Relaxed structures from a DFT study of an ordered monolayer of the alkyne C10H18 (R-C≡CH → RCC* + ½ H2, R = octyl) on bare Cu(111)

They can include metastable forms, forms that only their symmetry keeps from distorting, and reference structures, such as a clean host or a free molecule. Many lattices were held, and may come from another functional. Learned potentials proposed many of the starting structures, and made any amorphous part.

A slab (20 C, 28 Cu and 34 H atoms), relaxed in rev-vdW-DF2 with the first 14 atoms held:
82
Lattice="-6.2938 6.5407 0 -3.7763 -2.1802 0 0 0 36" pbc="T T F"
Cu -3.776 -0.727 1
Cu -1.259 -0.727 1
Cu -5.035 1.453 1
Cu -2.518 1.453 1
Cu -8.811 3.634 1
Cu -6.294 3.634 1
Cu -3.776 3.634 1
Cu -2.518 -1.453 3.055
Cu -6.294 0.727 3.055
Cu -3.776 0.727 3.055
Cu -1.259 0.727 3.055
Cu -7.553 2.907 3.055
Cu -5.035 2.907 3.055
Cu -6.294 5.087 3.055
Cu -5.035 -0.013 5.119
Cu -5.034 4.372 5.114
Cu -2.497 0.002 5.211
Cu -3.775 2.148 5.155
Cu -6.279 2.189 5.157
Cu -10.06 4.363 5.153
Cu -7.55 4.353 5.159
Cu -3.789 3.614 7.139
Cu -3.764 -0.727 7.215
Cu -8.78 3.624 7.227
Cu -1.283 -0.734 7.284
Cu -5.045 1.455 7.282
Cu -2.53 1.483 7.3
Cu -6.283 3.567 7.26
C -5.09 -0.044 8.712
C -6.43 5.148 8.679
C -5.364 4.741 9.232
C -4.25 -0.184 9.629
H -7.216 1.82 9.729
H -2.316 -0.697 10.222
C -4.343 4.399 10.23
C -3.265 -0.354 10.686
H -7.797 3.165 10.711
H -5.044 2.433 10.807
H -3.036 0.633 11.134
C -4.808 3.396 11.297
H -6.432 6.401 11.318
C -3.69 -1.345 11.785
H -5.745 3.758 11.76
H -2.809 2.836 11.896
H -4.632 -0.995 12.248
C -3.741 3.202 12.373
H -7.969 4.691 12.39
H -7.263 2.005 12.813
C -2.617 -1.505 12.861
H -4.4 1.256 13.065
H -2.386 -0.516 13.302
C -4.16 2.249 13.492
H -5.76 5.256 13.538
H -5.101 2.614 13.948
C -9.308 4.067 13.974
H -2.155 1.737 14.127
H -0.181 0.055 14.438
C -3.098 2.098 14.582
H -7.303 3.541 14.598
H -6.64 0.914 15.002
C -8.241 3.913 15.058
H -3.743 0.158 15.297
H -7.995 4.909 15.473
C -3.505 1.155 15.714
H -5.117 4.161 15.786
H -4.444 1.52 16.174
C -8.649 2.979 16.197
H -1.499 0.644 16.329
H -5.81 5.531 16.657
C -2.433 1.011 16.795
H -6.651 2.449 16.817
H -2.192 2.009 17.203
C -7.579 2.837 17.278
H -3.067 -0.935 17.562
H -7.322 3.839 17.668
C -2.835 0.077 17.936
H -4.459 3.095 18.082
C -4.217 4.11 18.436
H -3.733 0.45 18.457
H -2.03 -0.016 18.682
H -5.111 4.504 18.948
H -7.191 1.842 19.186

A slab (20 C, 28 Cu and 34 H atoms), relaxed in rev-vdW-DF2 with the first 14 atoms held:
82
Lattice="-6.2938 6.5407 0 -3.7763 -2.1802 0 0 0 36" pbc="T T F"
Cu -3.776 -0.727 1
Cu -1.259 -0.727 1
Cu -5.035 1.453 1
Cu -2.518 1.453 1
Cu -8.811 3.634 1
Cu -6.294 3.634 1
Cu -3.776 3.634 1
Cu -2.518 -1.453 3.055
Cu -6.294 0.727 3.055
Cu -3.776 0.727 3.055
Cu -1.259 0.727 3.055
Cu -7.553 2.907 3.055
Cu -5.035 2.907 3.055
Cu -6.294 5.087 3.055
Cu -5.042 -0.01 5.127
Cu -3.774 2.156 5.148
Cu -7.551 4.355 5.145
Cu -5.032 4.377 5.117
Cu -3.77 -2.169 5.157
Cu -2.506 -0.003 5.203
Cu -6.263 2.194 5.162
Cu -3.78 3.628 7.132
Cu -8.793 3.641 7.227
Cu -6.292 3.592 7.246
Cu -3.795 -0.707 7.256
Cu -1.296 -0.734 7.267
Cu -5.039 1.476 7.311
Cu -2.549 1.458 7.263
C -5.064 0.125 8.722
C -6.427 5.164 8.668
C -5.427 4.912 9.388
C -1.667 1.574 9.663
H -7.247 2.128 9.872
H -2.196 -0.342 10.263
C -8.173 2.457 10.384
C -2.029 0.652 10.726
H -4.956 2.618 10.928
H -7.908 3.413 10.88
H -3.003 0.947 11.163
H -3.784 -1.947 11.358
C -4.798 3.589 11.435
C -0.963 0.528 11.828
H -5.766 3.872 11.888
H -6.547 0.995 12.065
H -4.57 -0.662 12.289
H -7.811 5.068 12.428
C -3.737 3.458 12.526
C -1.353 -0.485 12.902
H -7.344 2.27 12.989
H -4.263 1.458 13.166
H -2.327 -0.199 13.344
C -4.104 2.456 13.619
H -5.634 5.628 13.576
C -6.608 5.92 14.014
H -5.077 2.741 14.063
H -2.082 2.06 14.286
H -3.925 -1.81 14.48
H -7.156 3.92 14.632
C -3.055 2.352 14.725
C -7.002 4.915 15.096
H -6.669 1.175 15.166
H -3.589 0.365 15.397
H -7.984 5.201 15.52
C -3.428 1.37 15.835
H -4.996 4.511 15.803
C -5.98 4.794 16.225
H -4.401 1.664 16.272
H -1.413 0.973 16.501
H -5.832 5.788 16.692
H -6.527 2.796 16.835
C -2.38 1.276 16.943
C -6.38 3.787 17.304
H -2.21 2.283 17.369
H -2.925 -0.71 17.668
H -7.364 4.072 17.717
C -2.758 0.307 18.062
H -4.375 3.364 18.063
C -5.365 3.671 18.44
H -3.687 0.623 18.565
H -1.967 0.245 18.826
H -5.235 4.637 18.957
H -5.684 2.931 19.191

A slab (20 C, 28 Cu and 34 H atoms), relaxed in rev-vdW-DF2 with the first 14 atoms held:
82
Lattice="-6.2938 6.5407 0 -3.7763 -2.1802 0 0 0 36" pbc="T T F"
Cu -3.776 -0.727 1
Cu -1.259 -0.727 1
Cu -5.035 1.453 1
Cu -2.518 1.453 1
Cu -8.811 3.634 1
Cu -6.294 3.634 1
Cu -3.776 3.634 1
Cu -2.518 -1.453 3.055
Cu -6.294 0.727 3.055
Cu -3.776 0.727 3.055
Cu -1.259 0.727 3.055
Cu -7.553 2.907 3.055
Cu -5.035 2.907 3.055
Cu -6.294 5.087 3.055
Cu -5.051 -0.012 5.149
Cu -2.522 -0.002 5.122
Cu -7.539 4.347 5.123
Cu -3.748 -2.161 5.202
Cu -6.27 2.18 5.157
Cu -3.769 2.187 5.161
Cu -5.036 4.363 5.159
Cu -5.055 1.416 7.243
Cu -2.504 1.416 7.243
Cu -3.765 3.578 7.236
Cu -6.254 3.65 7.23
Cu -7.553 5.808 7.152
Cu -3.784 -0.744 7.322
Cu -8.846 3.675 7.291
C -7.514 2.685 8.635
C -3.794 0.652 8.704
C -7.576 3.862 9.131
C -3.663 1.278 9.776
H -7.273 5.833 9.901
C -7.51 4.813 10.257
H -3.306 3.124 10.66
H -8.516 4.885 10.719
H -5.473 4.359 10.806
C -3.498 2.076 10.976
C -6.468 4.343 11.287
H -5.183 -0.516 11.371
H -4.452 2.096 11.539
H -6.675 3.285 11.537
C -2.37 1.595 11.909
H -2.527 0.526 12.14
H -6.237 6.233 12.327
C -6.455 5.174 12.568
H -5.935 1.29 12.976
H -7.465 5.168 13.024
H -8.202 2.504 13.141
C -2.327 2.399 13.208
C -5.438 4.661 13.589
H -4.04 -0.208 13.721
H -3.32 2.353 13.697
H -5.649 3.595 13.805
C -5.04 -0.261 14.195
H -1.436 0.849 14.419
H -8.992 4.332 14.687
C -5.432 5.448 14.899
H -4.845 1.602 15.283
H -6.448 5.428 15.34
C -5.029 0.532 15.503
H -7.186 2.769 15.489
C -8.204 2.745 15.925
H -6.034 0.487 15.964
H -2.984 0.075 16.051
H -4.641 3.859 16.138
C -3.992 0.036 16.51
H -4.181 -1.032 16.728
H -7.996 4.597 17.014
C -8.212 3.536 17.234
H -3.78 1.891 17.596
H -9.232 3.517 17.662
C -3.982 0.826 17.819
H -6.187 3.03 17.864
H -4.991 0.796 18.269
C -7.214 3.016 18.266
H -1.94 0.323 18.405
H -7.443 1.976 18.554
C -2.957 0.311 18.83
H -3.179 -0.727 19.127
H -7.223 3.625 19.183
H -2.945 0.926 19.743

A slab (10 C, 16 Cu and 17 H atoms), relaxed in rev-vdW-DF2 with the first 8 atoms held:
43
Lattice="5.035 0 0 2.5175 4.3604 0 0 0 36" pbc="T T F"
Cu 2.518 1.453 1
Cu 5.035 1.453 1
Cu 3.776 3.634 1
Cu 6.294 3.634 1
Cu 1.259 0.727 3.055
Cu 3.776 0.727 3.055
Cu 2.518 2.907 3.055
Cu 5.035 2.907 3.055
Cu 2.524 0.006 5.12
Cu 5.032 0.002 5.108
Cu 3.775 2.172 5.119
Cu 6.288 2.183 5.217
Cu 3.803 3.618 7.11
Cu 2.488 1.474 7.25
Cu 5.054 1.435 7.277
Cu 6.319 3.63 7.274
C 3.816 0.725 8.68
C 3.034 1.085 9.592
H 1.172 1.55 10.439
H 2.54 3.625 10.583
C 2.237 1.486 10.739
C 2.68 2.835 11.34
H 2.298 0.699 11.517
H 3.763 2.792 11.563
H 5.849 3.168 12.378
H 4.64 0.948 12.546
C 1.897 3.156 12.612
C 4.807 0.12 13.261
H 2.036 2.338 13.345
H 0.86 0.117 13.47
H 2.96 0.39 14.358
H 4.231 2.554 14.537
C 4.05 0.396 14.56
C 4.433 1.714 15.229
H 6.744 3.923 15.266
H 5.527 1.729 15.405
H 2.616 1.952 16.377
C 3.708 1.958 16.553
H 3.91 4.131 16.565
H 3.908 1.113 17.237
C 4.113 3.27 17.223
H 5.192 3.279 17.452
H 3.57 3.431 18.167

A slab (10 C, 16 Cu and 17 H atoms), relaxed in rev-vdW-DF2 with the first 8 atoms held:
43
Lattice="-2.5175 4.3604 0 -3.7763 -2.1802 0 0 0 36" pbc="T T F"
Cu -3.776 -0.727 1
Cu -1.259 -0.727 1
Cu -5.035 1.453 1
Cu -2.518 1.453 1
Cu -2.517 -1.454 3.055
Cu -3.776 0.727 3.055
Cu -1.259 0.727 3.055
Cu -2.517 2.907 3.055
Cu -3.765 -2.165 5.125
Cu -5.016 0.002 5.126
Cu -2.514 0.002 5.142
Cu -3.733 2.205 5.192
Cu -3.752 -0.71 7.216
Cu -5.014 1.467 7.151
Cu -2.522 1.47 7.292
Cu -3.767 3.627 7.291
C -1.268 0.723 8.681
C -0.675 1.064 9.727
H -3.797 1.448 10.621
H -2.665 -0.754 10.738
C -3.756 -0.698 10.927
C -4.111 0.727 11.398
H -5.209 0.814 11.49
H -3.97 -1.412 11.747
H -2.338 0.961 12.614
H -3.52 3.193 12.626
C -3.436 1.031 12.735
C -3.792 2.388 13.337
H -3.705 0.239 13.463
H -4.888 2.458 13.467
H -2.01 2.574 14.553
H -0.672 0.437 14.664
C -3.108 2.632 14.683
C -0.954 -0.397 15.337
H -3.37 1.806 15.373
H -2.053 -0.331 15.451
H -5.487 1.915 16.583
H -4.145 -0.193 16.707
C -2.808 4.168 16.7
C -4.427 -1.041 17.353
H -3.096 3.337 17.37
H -1.735 1.212 17.533
H -3.916 -0.91 18.321

A slab (10 C, 16 Cu and 17 H atoms), relaxed in rev-vdW-DF2 with the first 8 atoms held:
43
Lattice="-2.5175 4.3604 0 -3.7763 -2.1802 0 0 0 36" pbc="T T F"
Cu -3.776 -0.727 1
Cu -1.259 -0.727 1
Cu -5.035 1.453 1
Cu -2.518 1.453 1
Cu -2.517 -1.454 3.055
Cu -3.776 0.727 3.055
Cu -1.259 0.727 3.055
Cu -2.517 2.907 3.055
Cu -3.759 -2.167 5.12
Cu -5.011 0.016 5.141
Cu -2.493 -0.002 5.159
Cu -3.768 2.205 5.159
Cu -3.749 -0.678 7.246
Cu -4.99 1.463 7.245
Cu -2.501 1.469 7.174
Cu -1.218 -0.7 7.268
C -0.072 -0.027 8.684
C -3.233 -1.805 9.694
H -2.551 0.793 10.537
H -3.94 2.959 10.648
C -2.509 -1.349 10.863
C -2.859 0.079 11.324
H -3.955 0.171 11.426
H -5.212 2.307 11.699
H -1.074 0.318 12.522
H -2.24 2.556 12.526
C -2.171 0.395 12.652
C -2.515 1.759 13.244
H -2.437 -0.388 13.389
H -3.611 1.837 13.376
H -4.507 -0.236 14.457
H -5.673 1.994 14.553
C -1.828 2.009 14.586
C -2.185 3.347 15.232
H -2.094 1.19 15.283
H -3.284 3.419 15.342
H -4.203 1.3 16.483
H -2.851 -0.802 16.588
C -5.301 1.377 16.595
C -3.142 -1.645 17.237
H -1.818 2.732 17.27
H -0.452 0.613 17.409
H -2.638 -1.51 18.207

A slab (10 C, 20 Cu and 17 H atoms), relaxed in rev-vdW-DF2 with the first 10 atoms held:
47
Lattice="-5.035 4.3604 0 -3.7763 -2.1802 0 0 0 36" pbc="T T F"
Cu -3.776 -0.727 1
Cu -1.259 -0.727 1
Cu -7.552 1.453 1
Cu -5.035 1.453 1
Cu -2.518 1.453 1
Cu -2.518 -1.453 3.055
Cu -6.294 0.727 3.055
Cu -3.776 0.727 3.055
Cu -1.259 0.727 3.055
Cu -5.035 2.907 3.055
Cu -2.521 -0.025 5.143
Cu -6.288 2.18 5.128
Cu -3.765 2.153 5.128
Cu -5.042 -0.032 5.169
Cu -0.01 -0.003 5.171
Cu -7.531 1.411 7.174
Cu -5.045 1.441 7.192
Cu -3.768 -0.723 7.276
Cu -2.531 1.457 7.301
Cu -6.235 3.588 7.268
C -2.549 -0.025 8.685
C -1.723 -0.35 9.573
H -4.859 1.947 9.96
H -6.423 1.568 10.69
C -5.923 3.687 10.715
H -5.009 4.313 10.676
C -5.523 2.2 10.809
H -3.755 0.138 11.51
H -1.423 -0.379 11.639
C -4.839 1.9 12.14
H -5.35 -0.199 12.192
H -3.937 2.534 12.242
C -4.45 0.435 12.32
H -5.508 2.2 12.971
H -7.757 2.734 13.176
C -3.823 0.171 13.69
H -0.559 0.252 13.825
H -2.925 0.809 13.809
C -3.442 -1.285 13.946
H -4.526 0.5 14.48
H -6.764 1.041 14.841
C -2.845 -1.51 15.336
H -1.961 -0.856 15.459
H -4.59 2.912 15.541
C -7.488 1.397 15.594
H -3.573 -1.177 16.099
H -7.03 1.267 16.587

A slab (10 C, 20 Cu and 17 H atoms), relaxed in rev-vdW-DF2 with the first 10 atoms held:
47
Lattice="-5.035 4.3604 0 -3.7763 -2.1802 0 0 0 36" pbc="T T F"
Cu -3.776 -0.727 1
Cu -1.259 -0.727 1
Cu -7.552 1.453 1
Cu -5.035 1.453 1
Cu -2.518 1.453 1
Cu -2.518 -1.453 3.055
Cu -6.294 0.727 3.055
Cu -3.776 0.727 3.055
Cu -1.259 0.727 3.055
Cu -5.035 2.907 3.055
Cu -5.034 0.006 5.147
Cu -3.784 2.171 5.132
Cu -5.033 4.34 5.132
Cu -2.495 -0.03 5.158
Cu -6.305 2.16 5.174
Cu -3.782 -0.717 7.191
Cu -2.502 1.429 7.18
Cu -7.549 1.451 7.24
Cu -1.288 -0.717 7.326
Cu -5.039 1.401 7.285
C -5.12 2.949 8.688
C -4.399 2.685 9.673
H -2.505 0.631 10.072
H -4.071 0.241 10.789
H -6.456 0.819 10.821
C -3.586 2.362 10.829
C -3.176 0.878 10.918
H -6.436 3.18 11.622
H -4.143 2.639 11.746
H -3.003 -1.527 12.283
C -2.498 0.574 12.251
C -2.106 -0.891 12.425
H -1.597 1.209 12.362
H -3.173 0.868 13.08
H -5.432 1.397 13.292
C -6.531 3.197 13.802
H -7.052 1.099 13.924
H -5.633 3.832 13.935
C -6.158 1.738 14.056
H -2.207 -0.835 14.584
H -4.444 -0.294 14.953
C -5.575 1.504 15.451
H -2.278 1.561 15.622
H -4.694 2.159 15.59
C -5.18 0.049 15.699
H -6.313 1.825 16.209
H -4.738 -0.091 16.697

A slab (10 C, 20 Cu and 17 H atoms), relaxed in rev-vdW-DF2 with the first 10 atoms held:
47
Lattice="-5.035 4.3604 0 -3.7763 -2.1802 0 0 0 36" pbc="T T F"
Cu -3.776 -0.727 1
Cu -1.259 -0.727 1
Cu -7.552 1.453 1
Cu -5.035 1.453 1
Cu -2.518 1.453 1
Cu -2.518 -1.453 3.055
Cu -6.294 0.727 3.055
Cu -3.776 0.727 3.055
Cu -1.259 0.727 3.055
Cu -5.035 2.907 3.055
Cu -5.031 0.002 5.135
Cu -2.494 -0.034 5.147
Cu -3.785 2.175 5.132
Cu -5.034 4.336 5.125
Cu -6.311 2.159 5.198
Cu -3.755 -0.722 7.181
Cu -5.026 1.373 7.243
Cu -2.498 1.425 7.16
Cu -1.261 -0.692 7.329
Cu -7.569 1.46 7.294
C -5.007 2.887 8.699
C -5.156 1.903 9.47
H -5.884 0.008 9.936
H -3.314 0.048 10.107
C -5.319 0.821 10.432
C -3.987 0.256 10.962
H -0.76 0.354 11.083
H -5.944 1.159 11.28
H -3.49 1.024 11.582
C -4.2 -1.024 11.768
H -7.145 2.805 11.797
C -2.947 -1.478 12.515
H -5.02 -0.872 12.497
H -4.612 2.941 12.504
H -2.65 -0.697 13.242
C -4.393 3.734 13.247
H -6.064 1.082 13.472
H -5.29 3.797 13.891
C -6.972 1.135 14.102
H -3.652 1.207 14.05
C -3.399 1.974 14.806
H -6.766 1.921 14.854
H -5.072 -0.775 14.972
H -4.281 2.043 15.468
C -2.187 1.511 15.614
H -2.372 0.537 16.094
H -5.713 0.053 16.408
